Relaxed structures: Ru(0001) on VC(110) (rock salt structure)

The metal film is strained to fit the substrate, and the learned potential PET-MAD placed it. DFT then relaxed the substrate's upper half and the film's two nearest planes, with the rest of the film rigid.

The interface (42 C, 52 Ru and 42 V atoms), relaxed in r2SCAN+rVV10:
136
Lattice="-5.8524 4.1383 0 -8.7786 -8.2766 0 0 0 26.7526" pbc="T T F"
C -11.703 -6.204 5.5
C -8.777 -6.204 5.5
C -11.703 -2.066 5.5
C -8.777 -2.066 5.5
C -5.851 -2.066 5.5
C -2.925 -2.066 5.5
C -5.851 2.072 5.5
V -8.777 -8.276 5.727
V -11.704 -4.138 5.727
V -8.777 -4.138 5.727
V -5.851 -4.138 5.727
V -8.777 0.001 5.727
V -5.851 0.001 5.727
V -2.925 0.001 5.727
V -10.241 -6.206 6.954
V -7.314 -6.206 6.954
C -13.167 -4.137 6.979
C -10.241 -4.137 6.979
C -7.315 -4.137 6.979
C -4.389 -4.137 6.979
V -10.241 -2.068 6.954
V -7.314 -2.068 6.954
V -4.388 -2.068 6.954
C -7.315 0.001 6.979
C -4.389 0.001 6.979
C -1.462 0.001 6.979
V -7.314 2.07 6.954
V -4.388 2.07 6.954
C -8.779 -6.207 8.469
V -11.705 -4.138 8.469
V -8.779 -4.138 8.469
V -5.852 -4.138 8.469
C -11.705 -2.069 8.469
C -8.779 -2.069 8.469
C -5.852 -2.069 8.469
C -2.926 -2.069 8.469
V -8.779 0 8.469
V -5.852 0 8.469
V -2.926 0 8.469
V 0 0 8.469
C -5.852 2.069 8.469
C -2.926 2.069 8.469
V -10.25 -6.207 9.919
V -7.315 -6.203 9.913
C -13.182 -4.138 9.923
C -10.238 -4.139 9.894
C -7.302 -4.145 9.891
V -10.232 -2.067 9.898
V -7.309 -2.067 9.895
V -4.379 -2.077 9.912
C -10.217 -0.001 9.918
C -7.3 0.006 9.947
V -4.394 2.064 9.932
C -4.39 0.004 9.973
C -1.477 0 9.962
V -7.31 2.057 9.954
V -5.834 -4.166 11.341
V -11.67 -4.116 11.346
V -8.752 -4.146 11.311
C -11.687 -6.199 11.416
C -8.755 -6.211 11.417
V -14.547 -4.112 11.372
C -11.693 -2.065 11.386
C -8.786 -2.068 11.363
C -5.868 -2.059 11.367
C -2.931 -2.062 11.421
V -8.777 -0.026 11.395
V -5.8 0.003 11.403
V -2.852 0.02 11.411
C -5.866 2.084 11.458
V -7.345 -2.17 12.65
V -10.212 -6.081 12.727
V -10.239 -2.089 12.704
V -4.437 -2.144 12.672
V -4.376 2.19 12.724
V -7.281 -6.176 12.755
C -10.213 -4.119 12.818
C -7.323 -4.12 12.831
V -7.365 2.12 12.763
C -13.159 -4.127 12.876
C -4.436 -4.116 12.917
C -7.512 -0.198 13.345
C -4.715 -0.045 13.327
C -1.827 0.033 13.28
Ru -6.056 -1.087 14.634
Ru -3.341 -0.826 14.65
Ru -12.698 -4.291 14.805
Ru -9.996 -4.012 14.779
Ru -7.277 -3.78 14.798
Ru -4.579 -3.435 14.848
Ru -8.787 -1.43 14.776
Ru -0.686 -0.518 14.841
Ru -11.501 -1.794 14.928
Ru -7.729 1.044 14.911
Ru -5.013 1.355 14.882
Ru -2.311 1.628 14.877
Ru -8.413 -6.263 14.95
Ru -11.384 -3.382 16.946
Ru -8.684 -3.047 16.922
Ru -6 -2.722 16.925
Ru -9.844 -5.613 16.978
Ru -7.126 -5.292 16.997
Ru -14.072 -3.71 16.966
Ru -3.308 -2.413 16.951
Ru -10.257 -0.845 16.991
Ru -7.546 -0.541 17
Ru -4.845 -0.228 16.976
Ru -2.149 0.086 16.974
Ru -6.444 2.019 16.981
Ru -3.748 2.332 16.962
Ru -11.081 -6.581 19.044
Ru -8.379 -6.263 19.044
Ru -12.656 -4.353 19.044
Ru -9.955 -4.034 19.044
Ru -7.254 -3.716 19.044
Ru -4.553 -3.398 19.044
Ru -11.531 -1.806 19.044
Ru -8.83 -1.488 19.044
Ru -6.129 -1.17 19.044
Ru -3.427 -0.851 19.044
Ru -0.726 -0.533 19.044
Ru -7.704 1.059 19.044
Ru -5.003 1.377 19.044
Ru -9.805 -5.626 21.172
Ru -7.104 -5.308 21.172
Ru -14.082 -3.716 21.172
Ru -11.381 -3.398 21.172
Ru -8.68 -3.079 21.172
Ru -5.979 -2.761 21.172
Ru -3.277 -2.443 21.172
Ru -10.255 -0.851 21.172
Ru -7.554 -0.533 21.172
Ru -4.853 -0.215 21.172
Ru -2.152 0.104 21.172
Ru -6.429 2.014 21.172
Ru -3.728 2.332 21.172

The substrate's slab alone (42 C and 42 V atoms), relaxed in r2SCAN+rVV10:
84
Lattice="-5.8524 4.1383 0 -8.7786 -8.2766 0 0 0 26.7526" pbc="T T F"
C -11.703 -6.204 5.5
C -8.777 -6.204 5.5
C -11.703 -2.066 5.5
C -8.777 -2.066 5.5
C -5.851 -2.066 5.5
C -2.925 -2.066 5.5
C -5.851 2.072 5.5
V -8.777 -8.276 5.727
V -11.704 -4.138 5.727
V -8.777 -4.138 5.727
V -5.851 -4.138 5.727
V -8.777 0.001 5.727
V -5.851 0.001 5.727
V -2.925 0.001 5.727
V -10.241 -6.206 6.954
V -7.314 -6.206 6.954
C -13.167 -4.137 6.979
C -10.241 -4.137 6.979
C -7.315 -4.137 6.979
C -4.389 -4.137 6.979
V -10.241 -2.068 6.954
V -7.314 -2.068 6.954
V -4.388 -2.068 6.954
C -7.315 0.001 6.979
C -4.389 0.001 6.979
C -1.462 0.001 6.979
V -7.314 2.07 6.954
V -4.388 2.07 6.954
C -8.779 -6.207 8.469
V -11.705 -4.138 8.469
V -8.779 -4.138 8.469
V -5.852 -4.138 8.469
C -11.705 -2.069 8.469
C -8.779 -2.069 8.469
C -5.852 -2.069 8.469
C -2.926 -2.069 8.469
V -8.779 0 8.469
V -5.852 0 8.469
V -2.926 0 8.469
V 0 0 8.469
C -5.852 2.069 8.469
C -2.926 2.069 8.469
V -10.242 -6.206 9.92
V -7.315 -6.206 9.92
C -13.168 -4.138 9.918
C -10.242 -4.138 9.918
C -7.315 -4.138 9.918
C -4.389 -4.138 9.918
V -10.242 -2.068 9.92
V -7.316 -2.068 9.92
V -4.389 -2.068 9.92
C -7.315 0.001 9.918
C -4.389 0.001 9.918
C -1.463 0.001 9.918
V -7.316 2.071 9.92
V -4.389 2.071 9.92
C -8.779 -6.208 11.415
V -11.705 -4.139 11.444
V -8.778 -4.139 11.444
V -5.852 -4.139 11.444
C -11.705 -2.07 11.415
C -8.779 -2.07 11.415
C -5.852 -2.07 11.415
C -2.926 -2.07 11.415
V -8.778 -0.001 11.444
V -5.852 -0.001 11.444
V -2.926 -0.001 11.444
C -5.852 2.068 11.415
C -2.926 2.068 11.415
V -5.852 4.137 11.444
V -10.242 -6.208 12.666
V -7.316 -6.208 12.666
V -10.242 -2.07 12.666
V -7.316 -2.07 12.666
V -4.389 -2.07 12.666
V -7.316 2.069 12.666
V -4.389 2.069 12.666
C -13.168 -4.139 12.895
C -10.242 -4.139 12.895
C -7.316 -4.139 12.895
C -4.39 -4.139 12.895
C -7.316 -0.001 12.895
C -4.39 -0.001 12.895
C -1.463 -0.001 12.895

The strained film alone (52 Ru atoms), relaxed in r2SCAN+rVV10:
52
Lattice="-5.8524 4.1383 0 -8.7786 -8.2766 0 0 0 26.7526" pbc="T T F"
Ru -10.732 -6.196 15.186
Ru -8.03 -5.877 15.186
Ru -12.307 -3.967 15.186
Ru -9.606 -3.649 15.186
Ru -6.905 -3.331 15.186
Ru -4.204 -3.012 15.186
Ru -11.182 -1.421 15.186
Ru -8.481 -1.102 15.186
Ru -5.78 -0.784 15.186
Ru -3.078 -0.466 15.186
Ru -0.377 -0.147 15.186
Ru -7.355 1.444 15.186
Ru -4.654 1.763 15.186
Ru -12.17 -5.551 17.212
Ru -9.469 -5.233 17.212
Ru -6.768 -4.915 17.212
Ru -13.746 -3.323 17.212
Ru -11.045 -3.005 17.212
Ru -8.344 -2.687 17.212
Ru -5.643 -2.368 17.212
Ru -2.942 -2.05 17.212
Ru -9.919 -0.458 17.212
Ru -7.218 -0.14 17.212
Ru -4.517 0.178 17.212
Ru -1.816 0.497 17.212
Ru -6.093 2.407 17.212
Ru -10.726 -6.196 19.312
Ru -8.025 -5.878 19.312
Ru -12.302 -3.968 19.312
Ru -9.601 -3.65 19.312
Ru -6.9 -3.331 19.312
Ru -4.198 -3.013 19.312
Ru -11.176 -1.421 19.312
Ru -8.475 -1.103 19.312
Ru -5.774 -0.785 19.312
Ru -3.073 -0.466 19.312
Ru -0.372 -0.148 19.312
Ru -7.35 1.444 19.312
Ru -4.649 1.762 19.312
Ru -12.152 -5.56 21.44
Ru -9.451 -5.241 21.44
Ru -6.75 -4.923 21.44
Ru -13.727 -3.331 21.44
Ru -11.026 -3.013 21.44
Ru -8.325 -2.695 21.44
Ru -5.624 -2.376 21.44
Ru -2.923 -2.058 21.44
Ru -9.901 -0.466 21.44
Ru -7.2 -0.148 21.44
Ru -4.499 0.17 21.44
Ru -1.798 0.489 21.44
Ru -6.074 2.399 21.44
